Relaxed structures: amorphous SiO2/HfO2 with an oxide layer of 75% Pa and 25% Zr

Each slab has the added oxide between SiO2 below and HfO2 above. Learned potentials melted, quenched and relaxed it. DFT then relaxed only its middle, for up to 12 steps.

A slab (Hf24O115Pa6Si24Zr2), relaxed in r2SCAN:
171
Lattice="10.5 0 0 0 10.5 0 0 0 30" pbc="T T F"
O 2.17 0.05 5.539
O 9.89 1.242 5.498
O 4.675 0.869 5.564
O 7.197 1.579 5.741
O 4.207 8.718 5.901
O 5.341 3.475 6.019
Si 0.76 0.581 6.192
Si 3.661 10.243 6.169
Si 5.706 1.906 6.284
O 4.379 6.017 6.278
O 2.787 3.875 6.381
Si 8.631 1.666 6.492
Si 4.265 4.461 6.733
Si 4.683 7.5 6.891
O 0.191 9.733 6.898
O 0.354 4.46 7.049
O 1.183 1.843 7.117
O 8.65 3.185 7.081
O 6.298 7.531 7.153
Si 1.56 3.396 7.328
O 8.454 5.859 7.456
O 8.646 0.603 7.734
Si 9.352 4.511 7.685
O 3.704 10.429 7.794
O 5.608 1.663 7.901
Si 7.62 7.162 8.04
O 8.622 8.437 8.037
Si 9.533 9.768 8.041
O 3.813 7.754 8.247
O 4.452 4.374 8.358
Si 4.726 0.668 8.824
O 2.054 3.38 8.874
O 2.317 5.849 8.932
O 1.516 8.42 9.203
O 9.582 4.357 9.281
Si 3.132 4.502 9.287
Si 2.716 7.359 9.352
O 10.103 10.073 9.511
O 7.267 6.791 9.599
O 5.585 10.082 9.686
O 3.728 1.414 9.909
Si 0.758 9.315 10.325
O 3.684 4.487 10.795
Si 10.117 4.52 10.799
O 3.063 7.3 10.927
O 1.735 10.423 10.989
Si 7.452 6.199 11.101
Si 3.02 0.862 11.276
O 10.213 2.977 11.304
Si 5.483 9.679 11.259
O 0.918 5.316 11.36
O 8.867 5.428 11.38
O 0.035 8.307 11.368
O 6.182 5.243 11.467
O 5.372 8.142 11.691
O 5.416 2.733 11.95
Si 4.95 4.255 11.864
O 4.195 10.451 11.936
O 6.706 10.216 12.187
O 7.702 7.318 12.271
O 2.639 1.959 12.423
Zr 2.64 5.987 12.373
O 8.027 2.042 12.504
Si 9.56 2.53 12.721
O 4.099 4.769 13.118
Pa 9.914 7.501 13.179
O 10.374 1.323 13.442
Pa 6.306 1.447 13.472
O 9.462 3.951 13.539
Pa 6.02 7.997 13.76
O 0.557 9.175 13.819
O 1.448 6.599 13.874
O 3.955 7.249 13.867
Si 2.582 2.123 14.052
O 8.246 8.865 14.308
Si 0.449 0.167 14.448
O 1.621 3.367 14.481
O 5.212 10.125 14.532
O 6.549 3.389 14.638
O 6.694 6.305 14.561
O 2.028 0.66 14.678
O 4.047 2.213 14.767
O 9.466 6.476 14.887
O 7.601 0.808 15.056
Pa 8.28 4.753 15.134
Si 8.372 9.959 15.534
O 9.935 10.454 15.717
Pa 2.928 6.856 15.774
Si 0.949 3.56 15.998
O 9.827 3.654 16.077
O 4.116 5.22 16.057
Zr 5.212 3.593 16.159
O 4.639 8.331 16.21
Pa 4.113 10.331 16.29
O 2.075 8.705 16.47
O 1.496 5.003 16.593
O 1.453 2.193 16.718
O 5.5 1.597 16.772
O 6.953 4.666 16.822
O 7.684 9.291 16.841
O 2.96 0.152 18.126
O 2.891 6.84 18.186
O 5.359 3.579 18.383
O 8.095 6.831 18.362
O 5.432 10.165 18.357
O 2.751 3.474 18.522
O 0.372 6.987 18.458
Hf 1.565 8.643 18.487
O 0.436 10.389 18.522
Hf 6.53 1.652 18.561
O 0.266 3.533 18.597
O 5.636 6.929 18.554
Hf 6.932 8.601 18.596
Hf 1.5 1.776 18.668
Hf 1.596 5.198 18.719
Hf 6.854 5.207 18.826
O 7.962 0.391 19.029
O 7.841 3.14 18.97
Hf 9.451 6.944 19.927
Hf 4.199 6.966 19.937
Hf 4.084 3.482 19.998
Hf 9.464 3.571 20.044
O 2.99 8.709 19.951
Hf 9.579 10.305 20.008
Hf 4.143 10.401 19.967
O 8.307 8.646 20.084
O 2.953 1.624 20.204
O 3.021 5.278 20.226
O 5.531 1.654 20.324
O 8.295 5.249 20.278
O 0.014 1.691 20.394
O 0.307 5.238 20.44
O 0.314 8.645 20.434
O 5.529 5.154 20.454
O 5.522 8.71 20.457
O 4.372 3.432 22.107
O 9.623 3.426 22.103
O 4.365 6.941 22.111
O 9.617 6.936 22.104
O 4.363 10.439 22.108
O 9.614 10.437 22.102
O 1.651 3.434 22.296
O 6.9 3.434 22.295
O 1.643 6.936 22.302
O 6.892 6.937 22.305
O 1.641 10.437 22.302
O 6.891 10.435 22.304
Hf 0.529 1.686 22.588
Hf 5.779 1.686 22.591
Hf 0.534 5.181 22.586
Hf 5.783 5.183 22.592
Hf 0.528 8.687 22.588
Hf 5.777 8.687 22.596
Hf 3.116 3.434 23.69
Hf 8.368 3.431 23.686
Hf 3.114 6.936 23.693
Hf 8.367 6.934 23.689
Hf 3.112 10.437 23.692
Hf 8.364 10.434 23.689
O 1.965 1.689 24.117
O 4.407 1.686 24.065
O 7.217 1.687 24.116
O 9.657 1.681 24.061
O 1.971 5.183 24.116
O 4.411 5.185 24.061
O 7.223 5.182 24.116
O 9.662 5.18 24.055
O 1.965 8.686 24.116
O 4.406 8.691 24.068
O 7.218 8.685 24.119
O 9.658 8.686 24.059

A slab (Hf24O115Pa6Si24Zr2), relaxed in r2SCAN:
171
Lattice="10.5 0 0 0 10.5 0 0 0 30" pbc="T T F"
O 2.688 8.373 5.468
O 5.634 8.903 5.508
O 8.114 7.74 5.565
O 8.917 5.226 5.8
O 0.233 7.231 5.79
O 9.83 2.774 6.013
O 2.514 5.866 6.138
O 7.098 3.295 6.217
Si 9.237 6.753 6.228
Si 4.132 8.754 6.17
O 1.936 1.716 6.288
Si 1.753 7.309 6.316
Si 7.04 8.724 6.312
O 4.581 2.198 6.478
Si 8.638 3.799 6.514
O 4.945 4.82 6.459
O 7.721 10.191 6.531
Si 0.407 1.832 6.84
O 3.812 10.216 6.778
O 10.269 0.332 6.884
Si 5.612 3.394 6.882
Si 3.354 1.25 6.989
Si 3.883 5.871 7.033
O 4.424 7.41 7.058
Si 8.854 0.055 7.644
O 6.888 8.104 7.834
O 9.16 6.843 7.851
O 1.863 7.658 7.935
O 8.757 3.938 8.14
O 0.353 2.418 8.378
O 8.46 1.379 8.494
O 5.71 3.415 8.486
O 3.043 1.366 8.558
O 3.432 5.638 8.588
Si 8.254 7.881 8.706
O 9.001 9.326 8.688
Si 9.342 2.672 8.972
Si 2.546 6.866 9.213
O 4.726 10.294 9.882
Si 3.653 1.02 9.988
O 3.387 8.021 9.955
Si 5.593 3.23 10.116
O 8.209 7.139 10.099
O 1.434 6.449 10.377
O 4.252 2.42 10.51
O 9.462 2.976 10.534
O 5.787 7.835 10.536
Si 4.548 8.864 10.655
O 6.751 2.311 10.835
O 2.476 0.572 10.961
O 5.571 4.644 10.952
Si 7.162 7.487 11.242
O 1.092 8.822 11.328
O 10.436 0.689 11.423
Si 1.284 10.354 11.728
Si 1.031 7.252 11.765
Si 9.887 2.146 11.853
O 7.702 8.833 11.987
O 4.359 9.226 12.21
O 7.204 6.222 12.266
Si 6.985 2.114 12.459
Si 6.11 4.985 12.464
O 10.098 7.142 12.56
O 0.507 2.994 12.665
O 8.57 1.894 12.751
O 2.165 6.827 12.885
O 6.689 3.604 13.088
O 6.183 0.9 13.166
O 1.605 10.406 13.318
O 5.14 5.593 13.587
Pa 8.674 8.369 13.755
Zr 5.107 9.84 13.927
Si 0.878 3.294 14.212
O 6.471 8.143 14.339
Si 2.494 7.154 14.434
O 2.433 3.454 14.537
O 9.723 9.926 14.464
O 3.814 8.109 14.573
O 10.469 4.546 14.802
O 3.641 0.301 14.887
O 0.264 2.027 15.103
O 1.149 7.834 15.083
Hf 5.158 6.7 15.225
Pa 1.263 10.379 15.332
O 3.05 5.964 15.431
O 8.843 7.703 15.793
O 4.89 2.399 16.141
Zr 3.552 3.743 16.208
O 5.821 9.883 16.212
Pa 10.307 6.309 16.251
O 5.32 5.042 16.468
Pa 9.359 3.07 16.62
O 8.406 5.141 16.575
Hf 4.252 0.661 16.816
O 2.448 1.921 16.882
O 2.837 9.436 16.875
O 7.694 2.042 16.955
O 5.986 7.308 17.113
O 0.404 9.954 17.148
O 0.688 4.659 17.352
Hf 6.707 5.369 17.946
Pa 6.887 9.056 17.865
O 0.698 7.127 17.951
O 10.373 2.144 18.07
O 5.72 0.579 18.447
O 3.183 3.943 18.467
O 5.856 3.577 18.623
O 8.029 7.201 18.593
Pa 1.773 9.086 18.636
O 8.236 0.086 18.73
O 8.351 3.863 18.723
O 3.261 0.448 18.751
Hf 1.822 2.092 18.847
O 3.017 7.145 18.826
Hf 7.155 2.036 18.971
Hf 1.733 5.47 19.022
O 5.569 5.782 19.69
O 5.531 8.858 19.654
O 0.916 0.531 19.767
O 1.003 3.616 19.896
O 0.084 8.726 19.961
Hf 4.565 0.314 20.25
Hf 4.517 3.776 20.155
O 0.139 5.84 20.166
Hf 9.549 0.059 20.269
Hf 9.585 3.973 20.316
Hf 4.364 7.271 20.275
Hf 9.171 7.253 20.257
O 5.757 1.996 20.562
O 8.614 2.007 20.622
O 3.205 2.124 20.623
O 3.145 5.437 20.732
O 3.177 9.082 20.718
O 8.261 5.487 20.833
O 8.25 9.012 20.832
O 4.297 0.268 22.396
O 9.546 0.269 22.395
O 4.292 3.777 22.393
O 9.544 3.77 22.396
O 4.299 7.27 22.393
O 9.547 7.272 22.393
O 1.771 0.271 22.591
O 7.021 0.27 22.587
O 1.768 3.77 22.591
O 7.018 3.771 22.59
O 1.773 7.273 22.585
O 7.022 7.272 22.592
Hf 2.883 2.021 22.88
Hf 8.135 2.021 22.879
Hf 2.886 5.522 22.877
Hf 8.134 5.521 22.879
Hf 2.89 9.022 22.879
Hf 8.139 9.021 22.88
Hf 0.302 0.269 23.979
Hf 5.554 0.269 23.977
Hf 0.298 3.77 23.979
Hf 5.547 3.771 23.977
Hf 0.304 7.271 23.975
Hf 5.552 7.271 23.979
O 4.258 2.027 24.348
O 9.507 5.524 24.35
O 1.447 2.02 24.406
O 6.697 2.019 24.402
O 9.507 2.022 24.352
O 1.448 5.521 24.4
O 4.255 5.524 24.354
O 6.697 5.52 24.404
O 1.454 9.019 24.402
O 4.263 9.02 24.353
O 6.704 9.022 24.405
O 9.513 9.022 24.353

A slab (Hf24O115Pa6Si24Zr2), relaxed in r2SCAN:
171
Lattice="10.5 0 0 0 10.5 0 0 0 30" pbc="T T F"
O 8.064 9.692 5.38
O 6.904 7.275 5.621
O 8.141 2.042 5.821
O 1.685 6.778 5.891
O 9.667 7.594 5.896
O 1.143 9.414 5.885
O 4.306 6.373 6.018
Si 8.178 8.204 6.085
O 1.596 1.596 6.199
O 2.412 4.269 6.259
Si 8.206 0.493 6.375
Si 0.683 7.931 6.419
Si 2.838 5.842 6.545
O 10.346 3.455 6.574
Si 5.647 7.048 6.674
Si 0.858 0.258 6.767
Si 1.409 3.101 6.832
O 9.749 0.4 6.889
Si 8.802 3.103 6.898
O 8.108 4.556 7.073
O 5.395 8.51 7.403
O 6.993 0.261 7.47
O 7.948 8.412 7.706
O 6.148 6.028 7.822
O 0.767 7.976 8.049
O 2.857 6.079 8.139
Si 6.639 9.309 8.138
O 8.52 2.298 8.294
O 1.36 10.481 8.29
O 1.627 2.932 8.419
Si 7.375 5.182 8.39
Si 0.899 9.18 9.14
O 6.852 3.969 9.324
O 8.53 5.834 9.366
Si 7.581 2.568 9.589
Si 3.285 5.806 9.673
O 6.229 9.412 9.683
O 6.411 1.505 9.851
Si 1.567 3.499 9.921
O 9.958 9.328 9.89
O 2.978 4.285 10.048
O 0.183 4.38 10.121
O 4.776 6.249 10.16
O 2.105 9.103 10.242
Si 9.5 5.392 10.598
O 2.258 6.618 10.615
Si 6.453 0.144 10.707
O 8.528 2.595 10.896
O 1.698 2.394 11.071
O 10.195 6.71 11.183
Si 9.433 9.943 11.309
O 7.917 10.463 11.318
Si 2.517 8.016 11.364
O 10.488 0.548 11.719
Si 4.973 6.65 11.749
O 5.324 0.226 11.848
O 8.586 4.862 11.931
O 4.024 7.99 11.947
O 6.47 6.959 12.223
O 4.557 2.717 12.446
Si 8.677 3.237 12.377
O 9.349 8.75 12.43
Si 10.457 7.571 12.514
O 4.325 5.39 12.555
O 1.456 8.155 12.59
Si 4.692 1.188 12.974
Pa 1.21 1.728 12.99
O 10.124 3.126 13.038
Si 4.016 4.009 13.304
O 7.62 2.488 13.367
O 3.272 0.645 13.555
Zr 7.848 6.669 13.668
O 2.472 3.7 13.773
O 10.036 6.795 13.849
O 0.184 0.565 14.298
O 5.597 1.144 14.346
O 7.153 5.199 14.562
Si 7.117 1.725 14.734
O 4.701 4.017 14.773
O 2.545 6.691 14.989
O 7.345 8.052 15.032
O 7.84 0.363 15.245
O 1.967 1.823 15.917
Pa 1.024 7.29 15.908
Pa 3.605 0.383 16.047
O 7.021 2.716 15.97
O 1.949 9.58 16.12
Pa 2.836 4.016 16.197
Hf 6.249 4.5 16.23
Hf 0.252 0.521 16.258
O 9.666 6.529 16.337
Pa 7.468 9.272 16.626
O 9.691 9.286 16.657
O 5.076 9.488 16.697
O 9.773 2.042 16.846
O 4.326 2.29 16.771
O 1.327 5.251 16.754
O 4.436 5.374 16.845
O 7.423 5.662 17.257
Pa 9.31 5.62 18.197
O 3.166 0.38 18.307
O 8.21 0.127 18.372
O 8.202 7.861 18.352
O 8.303 3.697 18.533
O 3.046 3.878 18.452
O 3.14 7.446 18.509
O 0.406 7.498 18.51
O 0.435 0.375 18.564
O 5.657 3.899 18.613
O 0.306 3.851 18.694
O 5.643 7.471 18.669
O 5.612 0.456 18.774
Hf 9.641 2.196 18.832
Hf 4.437 2.188 18.915
Hf 4.412 5.759 18.88
Hf 4.402 9.132 18.907
Zr 9.703 9.174 18.989
Hf 1.828 0.432 20.117
Hf 7.042 3.886 20.125
Hf 1.701 3.962 20.122
O 8.189 5.746 20.079
Hf 1.771 7.356 20.096
Hf 7.046 7.464 20.144
Hf 7.06 0.389 20.171
O 8.194 2.048 20.33
O 2.955 2.132 20.286
O 2.969 5.64 20.299
O 2.959 9.219 20.319
O 8.249 9.171 20.495
O 0.443 2.104 20.565
O 5.682 2.237 20.599
O 0.484 5.702 20.563
O 5.704 5.663 20.559
O 5.668 9.146 20.582
O 0.477 9.158 20.592
O 1.588 0.412 22.247
O 1.588 3.919 22.248
O 1.592 7.414 22.248
O 6.837 0.418 22.255
O 6.843 3.915 22.256
O 6.843 7.409 22.253
O 9.558 0.415 22.44
O 4.313 3.915 22.442
O 4.316 7.415 22.45
O 9.564 7.418 22.445
O 4.312 0.417 22.45
O 9.564 3.919 22.453
Hf 0.173 2.165 22.728
Hf 5.428 2.167 22.739
Hf 0.179 5.669 22.733
Hf 5.43 5.664 22.736
Hf 0.177 9.168 22.73
Hf 5.426 9.166 22.736
Hf 2.837 0.414 23.835
Hf 8.091 0.414 23.837
Hf 2.84 3.914 23.832
Hf 8.091 3.916 23.843
Hf 2.84 7.414 23.836
Hf 8.093 7.415 23.838
O 1.541 2.165 24.201
O 6.794 2.169 24.215
O 1.542 5.67 24.211
O 6.794 5.665 24.214
O 1.545 9.167 24.205
O 6.797 9.164 24.206
O 3.982 2.169 24.26
O 9.236 2.16 24.256
O 3.984 5.66 24.255
O 9.238 5.67 24.261
O 3.986 9.164 24.261
O 9.239 9.167 24.258

A slab (Hf24O115Pa6Si24Zr2), relaxed in r2SCAN:
171
Lattice="10.5 0 0 0 10.5 0 0 0 30" pbc="T T F"
O 3.106 8.949 5.358
O 0.48 10.253 5.388
O 5.95 8.423 5.51
O 4.925 0.256 5.839
O 8.492 9.428 5.946
Si 4.584 9.181 6.036
O 8.967 1.576 6.088
Si 1.683 9.349 6.082
O 7.892 6.78 6.185
Si 9.61 0.079 6.266
Si 7.364 8.308 6.354
O 0.907 7.991 6.475
O 6.48 2.259 6.602
O 8.209 4.13 6.778
O 10.202 5.732 6.897
Si 5.309 1.259 7.043
Si 8.014 2.541 7.01
Si 8.597 5.654 7.128
O 3.987 2.076 7.412
O 2.145 10.183 7.393
Si 0.682 6.831 7.553
O 4.511 8.769 7.63
O 10.131 0.107 7.823
O 2.105 6.207 7.925
O 7.072 8.589 7.937
O 5.833 0.377 8.306
Si 1.116 0.447 8.387
O 1.533 2.036 8.372
O 8.243 2.182 8.582
Si 3.064 2.583 8.61
Si 5.747 9.278 8.576
O 3.358 4.165 8.677
O 8.265 6.064 8.678
O 0.012 7.313 8.958
Si 2.675 5.5 9.245
Si 9.104 7.044 9.701
O 1.369 10.256 9.791
O 3.599 1.902 9.983
O 3.703 6.486 10.039
O 5.415 8.854 10.07
Si 8.08 2.003 10.185
O 8.525 8.491 10.252
O 1.573 4.997 10.357
O 6.643 1.28 10.585
O 9.266 1.011 10.691
O 8.046 3.395 11.113
O 9.222 6.51 11.234
O 2.202 8.21 11.302
Si 1.711 9.748 11.259
Si 3.305 7.061 11.517
Si 3.308 1.809 11.554
Si 5.72 8.633 11.616
O 2.76 0.325 11.883
Si 1.833 4.598 11.924
Si 8.52 7.946 11.898
O 2.468 3.1 12.034
Si 9.618 0.301 12.135
Si 6.105 1.141 12.102
O 6.892 7.672 12.066
O 0.357 9.749 12.084
O 4.462 7.863 12.345
O 5.705 10.083 12.343
O 4.704 1.957 12.406
O 2.977 5.723 12.383
O 8.496 9.648 12.54
Si 7.606 3.479 12.706
O 0.59 4.726 12.886
O 6.209 4.281 13.035
O 10.025 1.508 13.097
O 7.204 1.852 13.058
O 8.96 7.426 13.446
O 8.691 3.93 13.792
O 1.337 7.106 14.285
Pa 4.677 3.85 14.514
Pa 10.262 5.86 14.494
O 3.063 10.439 14.72
Pa 4.66 9.151 14.771
O 2.876 3.974 14.937
O 6.456 10.265 14.859
Pa 8.354 8.938 15.061
O 9.597 0.058 15.185
Pa 9.633 2.18 15.151
O 6.408 7.595 15.422
O 4.857 2.074 15.693
O 3.603 7.743 15.715
O 10.27 4.146 15.797
O 9.835 7.637 15.826
O 7.78 2.1 16.084
O 5.238 5.283 16.056
Zr 1.643 7.764 16.207
O 1.016 1.97 16.309
Zr 2.672 0.884 16.51
Hf 6.293 0.947 16.707
O 1.238 5.895 16.694
Si 6.239 6.48 16.663
O 4.624 10.084 16.749
O 1.37 9.69 16.821
O 7.813 9.724 16.941
O 7.668 5.78 16.99
Pa 1.088 4.032 17.822
O 2.994 2.641 17.918
O 5.697 7.43 17.939
O 9.633 2.962 18.119
O 5.946 2.367 18.191
O 2.692 8.035 18.349
O 2.859 0.155 18.588
Hf 8.163 4.392 18.577
O 2.904 5.162 18.581
O 9.911 5.411 18.566
O 9.894 8.247 18.571
O 9.869 0.287 18.655
Hf 4.514 3.93 18.699
Hf 4.445 9.188 18.723
O 6.289 10.381 18.695
O 6.166 4.957 18.828
Hf 1.033 9.468 18.917
Hf 8.274 9.502 18.878
O 1.095 2.757 19.78
Hf 6.229 1.466 20.035
Hf 9.763 1.783 19.966
O 7.942 2.763 19.969
Hf 6.207 6.625 20.014
Hf 2.711 6.672 20.027
Hf 9.874 6.775 20.043
O 7.803 7.906 19.982
Hf 2.8 1.564 20.094
O 4.591 7.91 20.239
O 4.474 2.7 20.286
O 1.117 8.008 20.334
O 8.117 5.468 20.419
O 4.502 0.177 20.485
O 1.107 0.283 20.529
O 8.047 0.274 20.501
O 4.436 5.445 20.528
O 1.049 5.53 20.545
O 2.784 1.415 22.153
O 6.285 1.415 22.157
O 9.785 1.416 22.156
O 2.786 6.667 22.162
O 6.285 6.663 22.16
O 9.789 6.667 22.159
O 2.788 4.139 22.352
O 6.287 4.136 22.353
O 9.788 4.14 22.357
O 2.788 9.388 22.355
O 6.288 9.386 22.351
O 9.787 9.388 22.353
Hf 1.036 0.003 22.638
Hf 4.539 0.001 22.637
Hf 8.039 0.002 22.64
Hf 1.038 5.255 22.644
Hf 4.538 5.253 22.642
Hf 8.038 5.252 22.641
Hf 2.788 2.664 23.739
Hf 6.287 2.664 23.743
Hf 9.787 2.664 23.742
Hf 2.786 7.917 23.747
Hf 6.287 7.915 23.743
Hf 9.787 7.916 23.744
O 1.037 1.369 24.11
O 4.537 1.369 24.107
O 8.038 1.369 24.114
O 1.036 6.621 24.118
O 4.539 6.62 24.115
O 8.038 6.62 24.113
O 1.04 3.81 24.166
O 4.537 3.81 24.167
O 8.036 3.81 24.168
O 1.036 9.063 24.166
O 4.538 9.062 24.167
O 8.036 9.061 24.168

A slab (Hf24O115Pa6Si24Zr2), relaxed in r2SCAN:
171
Lattice="10.5 0 0 0 10.5 0 0 0 30" pbc="T T F"
O 5.563 3.87 5.391
O 8.309 4.967 5.405
O 2.836 3.386 5.625
O 0.028 6.51 5.665
O 0.514 9.245 5.78
O 0.252 3.848 5.888
O 1.137 1.319 6.083
Si 7.028 4.199 6.093
Si 9.777 5.136 6.127
O 6.629 0.207 6.285
O 9.182 0.542 6.304
O 7.637 2.713 6.301
Si 4.324 3.213 6.267
O 4.456 1.588 6.396
Si 1.472 2.885 6.362
O 4.326 9.26 6.444
Si 0.607 7.782 6.495
Si 0.201 0.11 6.616
Si 5.103 0.162 6.837
Si 7.81 1.194 6.801
O 2.194 7.564 6.813
O 6.644 5.121 7.388
Si 3.623 8.075 7.384
O 4.559 6.758 7.597
O 4.365 4.037 7.69
O 9.522 5.233 7.714
O 10.154 7.907 7.818
O 1.792 2.909 7.953
Si 5.218 5.362 8.156
O 0.399 10.289 8.237
O 5.194 0.178 8.445
O 7.838 1.337 8.403
O 3.38 8.829 8.809
Si 10.381 8.952 9.05
Si 9.529 4.53 9.232
Si 1.841 3.76 9.365
O 1.872 5.441 9.524
Si 4.413 9.797 9.538
O 8.226 3.621 9.574
Si 7.438 2.187 9.735
O 0.254 3.533 9.723
O 5.529 5.662 9.701
O 9.088 9.398 9.894
O 5.864 2.641 9.999
O 0.866 8.028 9.999
O 9.782 5.877 10.116
O 3.114 3.165 10.233
O 5.589 8.952 10.231
Si 0.804 6.431 10.356
O 3.588 0.103 10.65
O 7.876 1.113 10.894
Si 4.587 3.019 10.992
Si 8.535 10.152 11.229
Si 5.791 5.656 11.295
O 7.327 5.331 11.688
O 4.848 4.429 11.787
Si 5.901 8.669 11.774
O 1.064 6.282 11.952
O 5.523 7.107 12.013
O 7.443 9.127 11.954
O 4.612 1.873 12.149
Si 3.924 0.392 12.213
O 9.683 10.268 12.355
O 4.912 9.616 12.719
O 7.633 3.177 13.109
Si 7.905 4.787 13.111
O 2.676 0.452 13.192
Si 0.083 6.285 13.245
O 9.512 5.055 13.251
O 9.651 7.611 13.396
O 7.643 0.528 13.995
Si 8.111 2.054 14.167
O 9.738 2.069 14.336
O 7.144 5.52 14.346
Pa 9.231 9.513 14.338
O 1.071 6.131 14.51
O 1.105 9.052 14.69
O 7.422 8.472 14.867
Zr 2.382 0.255 15.063
O 4.013 7.399 15.072
O 4.4 0.678 15.245
O 4.686 3.72 15.406
Pa 5.291 9.037 15.569
O 7.652 2.494 15.688
O 1.581 1.844 15.786
Zr 4.742 5.675 16.049
Pa 1.559 7.524 16.142
Pa 8.109 6.373 16.206
O 9.893 7.6 16.2
O 9.826 0.121 16.355
Pa 10.146 2.349 16.42
Pa 5.587 2.266 16.521
O 6.093 7.273 16.532
O 2.942 9.524 16.479
O 9.504 4.702 16.711
O 2.84 5.662 16.698
O 6.336 10.373 16.678
O 6.509 4.816 16.887
O 9.221 1.744 18.231
O 1.1 8.853 18.21
O 4.349 0.993 18.276
O 6.694 1.865 18.267
O 4.557 3.641 18.276
O 1.03 3.654 18.31
O 1.249 0.908 18.411
O 1.065 6.251 18.421
O 8.215 6.542 18.391
O 4.694 8.953 18.366
O 4.587 6.145 18.491
O 8.118 9.414 18.548
Hf 2.854 10.079 18.622
Hf 9.971 10.216 18.576
Hf 2.768 4.907 18.709
Hf 9.893 4.908 18.837
Hf 6.264 10.221 18.751
O 8.078 4.056 18.904
Hf 6.26 4.853 18.948
Hf 4.558 2.25 19.943
Hf 1.088 2.256 19.958
Hf 8.099 2.363 19.957
Hf 1.088 7.562 19.984
Hf 4.647 7.567 19.965
Hf 8.145 7.76 20.019
O 2.835 3.39 20.122
O 2.856 8.647 20.093
O 9.947 8.742 20.12
O 6.341 8.708 20.22
O 9.952 3.442 20.306
O 2.893 0.827 20.397
O 9.846 0.845 20.386
O 6.351 0.87 20.443
O 6.181 3.439 20.374
O 2.81 6.114 20.38
O 6.394 6.235 20.422
O 9.864 6.216 20.434
O 1.103 2.033 22.075
O 4.608 2.031 22.074
O 8.106 2.035 22.075
O 1.112 7.284 22.088
O 4.611 7.283 22.088
O 8.113 7.288 22.094
O 1.107 4.757 22.279
O 4.61 4.756 22.276
O 8.109 4.76 22.283
O 1.111 10.004 22.272
O 4.609 10.002 22.272
O 8.11 10.007 22.28
Hf 2.86 0.62 22.554
Hf 6.358 0.62 22.558
Hf 9.861 0.622 22.556
Hf 2.859 5.872 22.568
Hf 6.359 5.874 22.573
Hf 9.86 5.875 22.576
Hf 1.106 3.282 23.663
Hf 4.607 3.282 23.661
Hf 8.106 3.282 23.664
Hf 1.113 8.537 23.67
Hf 4.61 8.536 23.671
Hf 8.112 8.539 23.676
O 2.858 1.989 24.026
O 6.356 1.987 24.031
O 9.855 1.987 24.031
O 2.863 7.24 24.043
O 6.36 7.241 24.048
O 2.857 4.43 24.092
O 6.356 4.429 24.096
O 9.857 4.428 24.097
O 9.867 7.241 24.051
O 2.861 9.685 24.091
O 6.358 9.684 24.092
O 9.864 9.685 24.09
